Relaxed structures from a DFT study of an O vacancy near the interface of amorphous Al2O3 on amorphous In3GaZn2O8

They can include metastable forms and reference structures, such as a clean host or a free molecule. Learned potentials proposed many of the starting structures, and made any amorphous part.

A periodic cell (Al52Ga10In30O157Zn20), relaxed in r2SCAN:
269
Lattice="11 0 0 0 11 0 0 0 26.1985" pbc="T T T"
O 0.409 10.167 0.176
In 8.341 3.479 0.344
O 7.43 9.442 0.298
Zn 3.762 0.345 0.613
In 2.551 3.753 0.633
O 5.538 7.106 0.568
Zn 6.263 10.982 0.665
O 9.253 5.19 0.995
O 5.994 3.3 1.15
Ga 5.738 5.29 1.114
In 3.461 7.475 1.096
In 9.319 9.183 1.142
O 1.326 7.796 1.161
O 3.849 5.226 1.434
In 0.108 6.085 1.44
Zn 0.076 2.462 1.602
O 9.215 2.237 1.707
O 3.315 9.715 1.687
O 3.352 2.032 1.879
Zn 1.381 9.814 1.929
O 1.071 3.994 2.279
O 9.451 7.513 2.431
O 5.803 0.101 2.534
O 0.887 0.836 2.553
Zn 8.489 5.73 2.712
O 8.893 10.524 2.662
In 5.38 2.159 2.763
O 6.558 5.687 2.78
O 3.938 7.294 3.147
Ga 2.383 1.57 3.446
Zn 4.104 5.201 3.428
Ga 10.387 0.121 3.531
Zn 8.894 2.731 3.527
O 0.586 6.529 3.617
O 0.304 9.468 3.633
In 4.297 9.489 3.556
O 7.179 1.987 3.931
O 9.458 4.513 4.014
Ga 10.217 7.766 4.133
O 4.731 3.538 4.186
O 6.163 8.93 4.219
In 7.289 10.705 4.17
O 3.476 0.345 4.313
In 0.665 4.447 4.316
Zn 2.326 7.15 4.291
O 10.072 1.525 4.625
In 6.446 6.909 4.603
O 2.672 5.317 4.841
O 1.8 2.603 4.871
O 8.569 7.145 5.042
O 2.986 8.715 5.239
Zn 1.234 9.518 5.373
In 6.329 2.888 5.624
O 8.849 10.172 5.615
O 6.869 5.004 5.693
O 10.879 8.125 5.906
Zn 4.307 0.517 6.046
O 6.34 0.505 5.979
In 8.978 5.008 6.064
In 3.154 3.908 6.201
O 0.129 4.857 6.307
O 5.189 6.945 6.302
In 9.18 1.056 6.485
Zn 1.195 1.604 6.496
O 4.527 2.394 6.608
O 8.149 2.959 6.748
In 8.9 8.421 6.874
O 1.217 10.673 6.87
Zn 0.412 6.583 7.063
In 3.908 8.269 7.141
Zn 5.882 5.481 7.333
O 10.645 1.974 7.526
O 4.306 10.319 7.623
O 2.136 2.847 7.728
O 9.391 6.437 7.67
O 1.805 7.768 7.88
O 7.184 8.752 8.024
In 6.438 10.766 7.995
O 4.186 4.727 8.088
Ga 0.95 9.48 8.212
O 8.365 0.56 8.384
In 4.004 2.555 8.702
O 10.193 9.165 8.796
O 5.952 1.718 8.905
In 7.788 2.774 8.85
O 6.848 4.82 8.927
In 0.398 3.024 9.097
Zn 8.656 5.6 9.256
O 4.376 8.054 9.267
O 9.46 3.849 9.699
Zn 2.305 7.505 9.821
O 1.816 9.667 9.845
In 3.95 10.132 9.872
O 3.247 1.104 10.02
In 6.574 8.191 9.954
In 4.851 5.196 10.063
In 9.279 0.065 10.163
O 6.069 10.24 10.209
Ga 10.178 8.048 10.338
O 10.845 1.361 10.403
O 1.856 3.73 10.387
O 8.522 7.201 10.417
O 0.554 6.906 10.623
Zn 1.48 0.436 10.676
O 4.651 3.245 10.725
Zn 5.971 1.62 10.914
O 7.962 1.657 10.871
O 3.221 6.299 11.062
O 6.031 6.495 11.165
O 9.866 9.512 11.517
Ga 3.015 2.721 11.557
In 9.258 2.933 11.829
In 1.448 5.296 11.837
O 3.723 9.538 12.01
Zn 7.891 6.358 12.133
O 2.096 1.277 12.335
In 4.489 7.486 12.291
O 10.856 4.003 12.411
O 7.952 4.5 12.574
O 6.252 8.588 12.648
O 5.295 1.239 12.68
O 2.895 4.05 12.848
Zn 5.514 10.357 12.771
O 10.003 1.398 13.304
Ga 9.914 8.954 13.292
O 8.695 7.552 13.491
Ga 0.823 1.432 13.607
In 2.447 9.472 13.644
O 0.617 8.373 13.731
O 0.923 5.649 14.026
O 3.401 7.532 14.003
Al 10.953 4.217 14.137
Ga 5.872 2.057 14.195
O 5.673 3.902 14.232
Al 7.529 4.204 14.262
Zn 3.843 4.502 14.346
O 7.681 2.405 14.48
In 7.12 8.5 14.562
O 1.291 10.942 14.586
O 0.906 2.873 14.747
O 6.332 10.445 14.661
O 9.392 9.913 14.813
Al 0.742 7.081 14.943
O 9.428 4.498 14.984
In 9.124 1.069 15.212
O 7.264 5.696 15.335
O 3.042 9.383 15.725
Al 3.626 7.634 15.847
O 5.219 1.566 15.918
O 4.031 5.757 15.895
Al 8.958 5.953 15.928
O 10.195 7.241 15.851
O 5.604 7.674 15.93
O 1.906 6.884 16.225
Al 6.122 0.057 16.274
O 2.976 3.516 16.298
Al 9.745 8.946 16.296
Al 1.791 10.515 16.275
Al 5.756 5.842 16.374
Al 1.199 2.637 16.503
O 8.061 8.458 16.614
O 10.361 2.054 16.709
Al 2.357 5.187 16.686
O 7.801 0.387 16.794
O 2.02 1.134 16.895
Al 4.513 2.86 16.95
O 0.252 9.714 16.951
O 0.613 4.305 17.067
O 5.714 4.172 17.217
Al 9.752 3.568 17.427
O 5.474 9.847 17.386
O 8.862 5.144 17.504
Al 6.517 8.275 17.475
O 8.013 2.869 17.849
O 3.837 7.755 17.853
O 6.601 6.404 17.957
Al 7.247 4.45 18.104
O 2.557 10.251 18.23
Al 4.063 9.41 18.337
Al 7.887 1.21 18.353
O 4.178 2.017 18.448
O 2.517 5.308 18.443
Al 2.509 1.129 18.72
Al 0.797 9.621 18.687
O 1.398 2.573 18.835
Al 2.679 6.972 18.927
Al 1.075 4.379 19.077
O 6.443 0.592 19.191
O 10.154 3.496 19.229
O 1.292 7.998 19.164
O 6.808 8.556 19.233
O 10.123 9.099 19.316
O 9.295 0.884 19.387
O 10.996 5.75 19.485
O 0.754 0.211 19.583
Al 10.853 1.855 19.554
Al 7.186 6.826 19.677
O 7.474 4.738 19.867
Al 10.633 7.442 19.932
Al 5.034 1.532 19.953
Al 9.4 5.043 20.025
O 8.887 6.815 20.07
O 4.502 9.374 20.132
Al 6.354 9.99 20.297
Al 9.446 10.364 20.3
O 3.326 0.876 20.409
O 3.41 6.798 20.519
O 5.898 6.398 20.845
O 5.873 2.832 20.941
O 1.801 4.329 20.886
O 7.935 10.228 21.104
O 0.391 1.919 21.302
Al 6.088 4.645 21.271
Al 4.793 7.776 21.267
O 5.519 0.359 21.418
Al 0.911 0.209 21.478
Al 3.762 10.471 21.508
Al 2.919 5.512 21.603
O 0.134 7.433 21.641
O 2.037 9.854 21.583
O 9.757 4.668 21.738
O 10.376 10.427 21.778
O 6.15 8.769 21.93
Al 1.347 3.115 22.082
O 4.324 4.56 22.146
Al 6.394 1.696 22.279
Al 1.669 8.176 22.408
Al 0.14 5.78 22.575
O 3.609 8.312 22.558
O 8.084 2.151 22.719
Al 7.525 9.515 22.663
O 7.143 4.782 22.777
O 1.925 6.341 22.794
Al 8.701 3.873 22.917
O 2.741 2.399 22.963
O 0.69 4.093 23.33
O 3.946 10.905 23.356
O 0.966 0.433 23.494
Al 4.08 3.42 23.483
O 8.96 8.895 23.488
Al 10.427 10.022 23.481
O 6.976 10.986 23.648
O 5.516 2.385 23.69
Al 2.614 0.884 23.887
O 0.712 8.813 23.878
O 10.129 6.001 23.997
O 4.98 6.37 23.991
Al 6.548 5.744 24.162
Al 4.084 7.816 24.173
Al 8.277 1.221 24.273
Al 5.342 10.686 24.436
Al 9.287 7.411 24.479
O 9.75 0.319 24.607
O 9.282 3.527 24.57
O 5.381 8.956 24.727
O 7.567 7.066 24.796
Al 10.984 4.094 24.931
O 4.006 3.462 25.272
O 2.788 8.041 25.329
Al 0.488 0.727 25.373
Al 5.764 2.933 25.523
O 6.583 4.603 25.506
O 2.359 0.821 25.584
O 7.278 1.839 25.604
Al 0.988 8.48 25.653
O 0.369 2.466 25.82
Al 6.533 8.129 25.79
O 10.19 7.926 25.888
O 1.048 5.044 25.998

A periodic cell (Al52Ga10In30O157Zn20, charge +1, net moment 1 μB), relaxed in r2SCAN:
269
Lattice="11 0 0 0 11 0 0 0 26.1985" pbc="T T T"
O 7.629 9.546 0.212
O 0.416 10.041 0.192
O 5.444 7.266 0.336
In 8.327 3.503 0.354
In 2.553 3.742 0.661
Zn 3.754 0.261 0.765
Zn 7.467 0.384 0.99
O 9.186 5.185 1.014
Ga 5.746 5.432 0.965
O 6.155 3.455 1.065
In 3.446 7.466 1.145
In 9.402 9.01 1.103
O 1.302 7.699 1.174
O 5.572 0.544 1.336
O 3.874 5.257 1.365
In 0.083 5.983 1.45
O 9.109 2.061 1.617
Zn 0.019 2.339 1.622
O 3.261 9.629 1.789
O 3.218 2.077 1.887
Zn 1.329 9.694 1.982
O 0.933 3.944 2.247
O 9.436 7.435 2.431
In 5.325 2.198 2.55
O 8.77 10.503 2.54
O 0.847 0.755 2.582
Zn 8.42 5.685 2.74
O 6.5 5.846 2.657
O 3.9 7.221 3.211
Zn 4.164 5.183 3.404
Ga 10.293 0.06 3.486
Ga 2.361 1.524 3.474
Zn 8.757 2.627 3.479
O 0.531 6.446 3.632
O 0.176 9.405 3.631
In 4.125 9.363 3.695
O 7.039 1.728 3.771
O 4.815 3.507 4.04
O 9.344 4.396 3.984
O 6.122 9.003 3.991
O 3.638 0.378 4.23
Ga 10.164 7.675 4.155
In 0.601 4.353 4.303
Zn 2.259 7.039 4.358
In 7.324 10.628 4.354
O 9.902 1.444 4.572
In 6.408 6.944 4.551
O 2.657 5.198 4.77
O 1.741 2.521 4.893
O 8.503 7.133 5.026
O 2.842 8.668 5.28
Zn 1.078 9.472 5.414
In 6.274 2.843 5.515
O 6.803 4.983 5.62
O 8.877 10.111 5.684
O 10.828 8.034 5.918
O 6.344 0.499 6.043
Zn 4.305 0.528 6.063
In 8.916 4.927 6.06
In 3.043 3.942 6.289
O 0.09 4.829 6.267
O 5.175 7.005 6.252
In 9.192 1.026 6.539
Zn 1.187 1.569 6.564
O 4.476 2.428 6.556
O 8.068 2.911 6.69
In 8.882 8.348 6.942
O 1.065 10.649 6.893
Zn 0.369 6.522 7.102
In 3.857 8.246 7.186
Zn 5.837 5.479 7.268
O 10.599 2.123 7.457
O 4.278 10.308 7.615
O 9.342 6.35 7.661
O 2.108 2.811 7.787
O 1.762 7.73 7.907
O 7.148 8.733 8.037
O 4.132 4.759 8.056
In 6.427 10.75 8.058
Ga 0.898 9.439 8.251
O 8.362 0.571 8.436
In 4.004 2.537 8.691
In 7.75 2.781 8.83
O 10.149 9.088 8.802
O 5.931 1.706 8.917
O 6.788 4.822 8.886
In 0.338 3.025 9.135
Zn 8.589 5.591 9.281
O 4.36 8.035 9.28
O 9.395 3.843 9.741
Zn 2.249 7.508 9.866
O 1.793 9.646 9.86
In 3.928 10.119 9.89
O 3.234 1.089 10.005
In 4.79 5.233 10.038
In 6.545 8.163 9.971
O 6.057 10.218 10.243
In 9.199 0.089 10.272
O 10.822 1.331 10.369
O 1.784 3.756 10.416
O 8.484 7.184 10.444
Ga 10.134 8.041 10.383
Zn 1.465 0.437 10.662
O 4.6 3.27 10.698
O 0.509 6.905 10.675
Zn 5.925 1.686 10.934
O 7.911 1.699 10.926
O 3.185 6.313 11.087
O 5.999 6.469 11.191
Ga 2.972 2.756 11.554
O 9.84 9.511 11.557
In 9.2 2.982 11.891
In 1.404 5.314 11.88
O 3.726 9.528 12.018
Zn 7.856 6.405 12.187
O 2.077 1.293 12.314
In 4.474 7.468 12.328
O 10.801 4.036 12.495
O 5.263 1.232 12.681
O 7.964 4.562 12.694
O 6.256 8.565 12.674
Zn 5.536 10.348 12.71
O 2.88 4.076 12.849
O 9.996 1.413 13.312
Ga 9.935 8.964 13.338
O 8.71 7.565 13.543
Ga 0.818 1.454 13.595
In 2.465 9.497 13.664
O 0.637 8.394 13.769
O 3.394 7.574 14.04
O 0.926 5.672 14.071
Ga 5.861 2.006 14.204
Al 10.978 4.23 14.219
O 5.605 3.863 14.262
Al 7.391 4.193 14.301
Zn 3.769 4.454 14.406
O 7.67 2.419 14.485
In 7.146 8.562 14.575
O 6.354 10.506 14.641
O 1.299 10.97 14.583
O 0.973 2.881 14.742
O 9.41 9.933 14.856
Al 0.764 7.108 14.988
In 9.143 1.093 15.228
O 9.574 4.437 15.292
O 7.298 5.654 15.39
O 3.055 9.42 15.783
O 5.233 1.578 15.948
O 4.042 5.792 15.914
O 10.217 7.273 15.896
Al 3.629 7.663 15.876
O 5.619 7.694 15.922
Al 8.978 5.994 16.007
Al 6.142 0.079 16.271
O 3.03 3.55 16.301
O 1.927 6.918 16.269
Al 1.788 10.556 16.263
Al 5.758 5.869 16.389
Al 9.763 8.972 16.35
Al 1.263 2.645 16.491
O 8.065 8.467 16.627
O 10.436 2.053 16.703
Al 2.405 5.231 16.742
O 7.815 0.406 16.8
O 2.128 1.16 16.878
Al 4.563 2.898 16.958
O 0.301 9.739 16.97
O 0.722 4.317 17.086
O 5.734 4.209 17.223
Al 9.795 3.646 17.264
O 5.479 9.885 17.373
Al 6.495 8.296 17.461
O 8.909 5.238 17.616
O 8.043 2.934 17.726
O 3.883 7.79 17.907
O 6.605 6.424 17.96
Al 7.277 4.495 18.086
Al 7.876 1.304 18.314
Al 4.078 9.461 18.347
O 2.56 10.327 18.344
O 4.234 2.109 18.49
O 2.594 5.331 18.505
Al 2.637 1.211 18.681
Al 0.854 9.604 18.712
O 1.433 2.533 18.86
O 10.204 3.526 19.118
Al 1.111 4.378 19.061
Al 2.808 6.98 19.053
O 6.426 0.684 19.17
O 1.398 8.004 19.247
O 6.755 8.579 19.204
O 10.161 9.047 19.23
O 9.231 0.983 19.38
Al 10.83 1.891 19.514
O 0.063 5.77 19.457
Al 7.225 6.897 19.642
O 0.51 0.141 19.659
O 7.496 4.743 19.846
Al 9.437 5.053 19.899
Al 10.665 7.436 19.905
Al 5.062 1.592 20.019
O 8.919 6.826 20.024
O 4.566 9.548 20.116
Al 6.376 10.088 20.174
Al 9.584 10.417 20.162
O 3.368 0.898 20.415
O 3.554 6.785 20.664
O 8.021 10.034 20.836
O 5.885 2.952 20.93
O 1.844 4.317 20.902
O 6.072 6.49 20.94
Al 6.237 4.715 21.247
O 0.368 1.948 21.289
Al 3.483 10.328 21.327
Al 0.769 0.239 21.527
O 5.816 0.483 21.527
O 1.808 9.802 21.456
O 9.844 4.647 21.602
O 0.079 7.442 21.64
Al 2.929 5.487 21.668
Al 4.918 7.589 21.737
O 10.21 10.504 21.855
Al 1.342 3.116 22.08
Al 6.577 1.938 22.247
O 6.158 8.994 22.189
O 4.347 4.608 22.285
Al 1.604 8.156 22.383
Al 0.075 5.769 22.495
Al 7.87 9.566 22.485
O 3.508 8.484 22.562
O 8.219 2.365 22.737
O 7.212 4.894 22.78
O 1.861 6.338 22.789
O 2.721 2.398 22.998
Al 8.876 4.169 23.03
O 3.922 10.913 23.018
Al 5.603 10.421 23.25
O 0.639 4.076 23.337
O 1.027 0.397 23.464
Al 4.098 3.361 23.495
O 5.081 6.833 23.501
O 9.087 8.827 23.471
Al 10.472 10.005 23.524
O 7.318 10.983 23.511
O 5.59 2.417 23.666
O 9.749 5.875 23.734
Al 2.704 0.816 23.823
O 0.76 8.805 23.888
Al 6.49 5.936 24.037
Al 8.44 1.321 24.211
Al 4.066 8.114 24.222
Al 9.212 7.346 24.447
O 9.862 0.33 24.652
O 9.389 3.431 24.669
O 5.314 9.335 24.71
O 7.473 7.226 24.777
Al 0.121 3.818 24.979
O 4.008 3.344 25.294
O 6.368 4.772 25.338
Al 0.624 0.58 25.389
O 2.786 8.005 25.364
O 2.524 0.538 25.517
O 7.337 1.857 25.547
Al 5.816 2.993 25.461
Al 1 8.371 25.647
Al 6.499 8.434 25.721
O 10.249 7.72 25.809
O 0.579 2.304 25.878
O 1.022 4.958 25.973

A periodic cell (Al52Ga10In30O157Zn20, charge +2), relaxed in r2SCAN:
269
Lattice="11 0 0 0 11 0 0 0 26.1985" pbc="T T T"
O 7.611 9.502 0.232
O 0.428 10.034 0.2
In 8.325 3.511 0.319
O 5.537 7.19 0.602
In 2.564 3.712 0.664
Zn 3.759 0.215 0.798
Zn 7.435 0.351 0.98
O 6.065 3.378 1.118
O 9.23 5.138 1.075
Ga 5.754 5.342 1.089
In 9.392 8.985 1.113
In 3.453 7.415 1.174
O 1.29 7.683 1.216
O 5.561 0.444 1.45
O 3.859 5.212 1.432
In 0.108 5.951 1.469
O 9.095 2.074 1.614
Zn 0.005 2.338 1.613
O 3.251 9.587 1.814
O 3.211 2.048 1.904
Zn 1.321 9.668 1.99
O 0.946 3.915 2.276
O 9.416 7.424 2.456
O 8.766 10.489 2.548
O 0.834 0.744 2.589
In 5.293 2.139 2.612
O 6.52 5.707 2.785
Zn 8.445 5.652 2.775
O 3.907 7.189 3.252
Ga 10.291 0.047 3.486
Ga 2.344 1.504 3.479
Zn 8.752 2.612 3.472
Zn 4.134 5.136 3.451
O 0.17 9.393 3.645
O 0.523 6.424 3.656
In 4.136 9.338 3.698
O 7.04 1.713 3.798
O 9.355 4.36 4.028
O 6.125 8.981 4.038
O 4.774 3.458 4.108
O 3.632 0.357 4.234
Ga 10.157 7.659 4.167
In 0.595 4.328 4.327
Zn 2.252 7.023 4.365
In 7.333 10.611 4.356
O 9.883 1.418 4.58
In 6.409 6.911 4.577
O 2.639 5.185 4.811
O 1.74 2.493 4.91
O 8.5 7.108 5.048
O 2.84 8.658 5.284
Zn 1.074 9.454 5.417
In 6.282 2.817 5.542
O 6.811 4.95 5.664
O 8.873 10.089 5.698
O 10.826 8.016 5.926
O 6.346 0.474 6.046
Zn 4.307 0.498 6.063
In 8.922 4.894 6.091
In 3.063 3.891 6.282
O 0.092 4.807 6.293
O 5.161 6.963 6.259
In 9.204 0.998 6.554
Zn 1.189 1.549 6.583
O 4.487 2.385 6.586
O 8.07 2.877 6.713
In 8.885 8.323 6.947
O 1.056 10.633 6.894
Zn 0.372 6.504 7.106
In 3.856 8.22 7.178
Zn 5.834 5.45 7.29
O 10.598 2.126 7.452
O 4.285 10.274 7.602
O 9.343 6.329 7.677
O 2.113 2.791 7.795
O 1.767 7.713 7.899
O 7.141 8.703 8.016
O 4.133 4.731 8.066
In 6.437 10.729 8.054
Ga 0.899 9.42 8.249
O 8.371 0.54 8.448
In 4.008 2.52 8.704
In 7.75 2.761 8.844
O 10.153 9.06 8.787
O 5.937 1.686 8.924
O 6.787 4.804 8.909
In 0.342 3.016 9.138
Zn 8.588 5.573 9.298
O 4.364 8.008 9.265
O 9.395 3.824 9.742
Zn 2.244 7.499 9.861
O 1.803 9.621 9.852
In 3.944 10.087 9.878
O 3.263 1.048 9.986
In 4.781 5.221 10.047
In 6.546 8.143 9.951
O 6.07 10.191 10.216
In 9.21 0.099 10.291
O 10.858 1.297 10.331
O 1.787 3.763 10.413
O 8.477 7.179 10.439
Ga 10.125 8.034 10.375
Zn 1.503 0.428 10.644
O 4.596 3.257 10.706
O 0.5 6.898 10.662
Zn 5.915 1.645 10.93
O 7.909 1.693 10.921
O 3.18 6.315 11.086
O 5.988 6.474 11.181
O 9.826 9.506 11.543
Ga 2.97 2.785 11.567
In 9.162 3.002 11.9
In 1.393 5.325 11.878
O 3.729 9.535 12.011
Zn 7.84 6.424 12.193
O 2.089 1.313 12.296
In 4.471 7.473 12.325
O 10.789 4.042 12.467
O 5.28 1.232 12.688
O 7.94 4.58 12.676
O 6.247 8.563 12.684
Zn 5.517 10.345 12.768
O 2.88 4.106 12.853
O 9.984 1.396 13.254
Ga 9.922 8.976 13.331
Ga 0.801 1.471 13.549
O 8.706 7.576 13.539
In 2.452 9.504 13.645
O 0.627 8.404 13.747
O 3.383 7.588 14.032
O 0.899 5.685 14.064
Ga 5.885 2.049 14.187
Al 10.935 4.253 14.192
O 5.647 3.898 14.285
Al 7.468 4.231 14.331
Zn 3.813 4.497 14.379
O 7.696 2.434 14.45
O 1.281 10.988 14.543
In 7.135 8.549 14.587
O 0.917 2.892 14.71
O 6.334 10.485 14.666
O 9.403 9.945 14.844
Al 0.746 7.126 14.976
In 9.148 1.097 15.191
O 9.477 4.484 15.187
O 7.281 5.73 15.381
O 3.032 9.441 15.769
O 5.249 1.604 15.922
O 4.035 5.815 15.902
O 10.208 7.305 15.893
Al 3.616 7.684 15.866
O 5.599 7.734 15.943
Al 8.964 6.031 15.996
Al 1.765 10.585 16.221
Al 6.14 0.099 16.283
O 3.012 3.565 16.25
O 1.911 6.929 16.256
Al 5.751 5.909 16.388
Al 9.75 9.002 16.353
Al 1.227 2.658 16.452
O 8.056 8.497 16.639
O 10.4 2.077 16.678
Al 2.378 5.229 16.694
O 7.83 0.429 16.775
O 2.109 1.183 16.844
Al 4.571 2.946 16.896
O 0.674 4.322 17.049
O 0.284 9.79 16.953
O 5.742 4.249 17.207
Al 9.786 3.653 17.31
O 5.469 9.914 17.416
Al 6.497 8.318 17.483
O 8.906 5.256 17.595
O 8.043 2.974 17.75
O 3.842 7.81 17.881
O 6.597 6.466 17.97
Al 7.267 4.538 18.096
Al 7.927 1.329 18.282
Al 4.044 9.465 18.341
O 4.245 2.165 18.426
O 2.563 10.371 18.355
O 2.554 5.325 18.455
Al 2.655 1.26 18.628
Al 0.823 9.652 18.691
O 1.42 2.541 18.845
Al 2.704 6.99 18.951
O 6.451 0.732 19.091
O 10.208 3.541 19.146
Al 1.092 4.387 19.065
O 1.342 8.047 19.189
O 6.753 8.607 19.239
O 10.121 9.079 19.213
O 9.25 0.999 19.387
O 0.052 5.795 19.457
Al 10.851 1.897 19.56
O 0.514 0.133 19.703
Al 7.216 6.891 19.677
Al 5.105 1.68 19.941
O 7.459 4.83 19.859
Al 9.432 5.082 19.933
Al 10.654 7.473 19.907
O 8.915 6.856 20.063
Al 6.42 10.187 20.118
O 4.558 9.447 20.187
Al 9.601 10.437 20.193
O 3.409 0.989 20.344
O 3.455 6.842 20.549
O 5.92 2.965 20.926
O 1.845 4.332 20.884
O 5.986 6.559 20.948
O 8.017 10.098 20.881
O 0.417 1.939 21.316
Al 6.155 4.762 21.299
Al 4.807 7.855 21.334
Al 3.628 10.546 21.331
O 5.727 0.476 21.384
O 1.986 9.865 21.526
Al 0.825 0.221 21.569
O 9.842 4.643 21.617
Al 2.937 5.536 21.612
O 0.128 7.474 21.631
O 10.274 10.461 21.864
Al 1.387 3.127 22.085
Al 6.52 1.875 22.246
O 4.36 4.627 22.176
O 6.127 8.944 22.268
Al 1.671 8.165 22.4
Al 0.092 5.775 22.506
Al 7.81 9.541 22.497
O 3.594 8.297 22.63
O 8.177 2.307 22.743
O 7.207 4.898 22.794
O 1.874 6.324 22.781
O 2.781 2.416 22.998
Al 8.855 4.125 23.016
O 3.992 10.904 23.095
O 0.666 4.072 23.338
O 1.069 0.421 23.502
Al 4.124 3.453 23.49
O 9.05 8.808 23.465
Al 10.452 9.955 23.532
Al 5.557 10.199 23.465
O 7.207 10.957 23.524
O 5.589 2.462 23.666
O 9.778 5.874 23.747
Al 2.751 0.844 23.862
O 0.777 8.8 23.898
O 4.965 6.408 24.055
Al 8.404 1.277 24.219
Al 6.549 5.828 24.171
Al 4.061 7.832 24.271
Al 9.214 7.332 24.458
O 9.843 0.291 24.634
O 9.396 3.403 24.647
O 5.265 9.124 24.837
O 7.501 7.168 24.853
Al 0.127 3.8 24.969
O 4.04 3.41 25.295
Al 0.637 0.563 25.377
O 2.764 7.935 25.412
Al 5.821 2.959 25.486
O 6.636 4.632 25.458
O 2.559 0.558 25.553
O 7.319 1.789 25.581
Al 1.005 8.354 25.667
O 10.251 7.725 25.816
Al 6.499 8.301 25.839
O 0.573 2.283 25.879
O 1.028 4.923 25.991
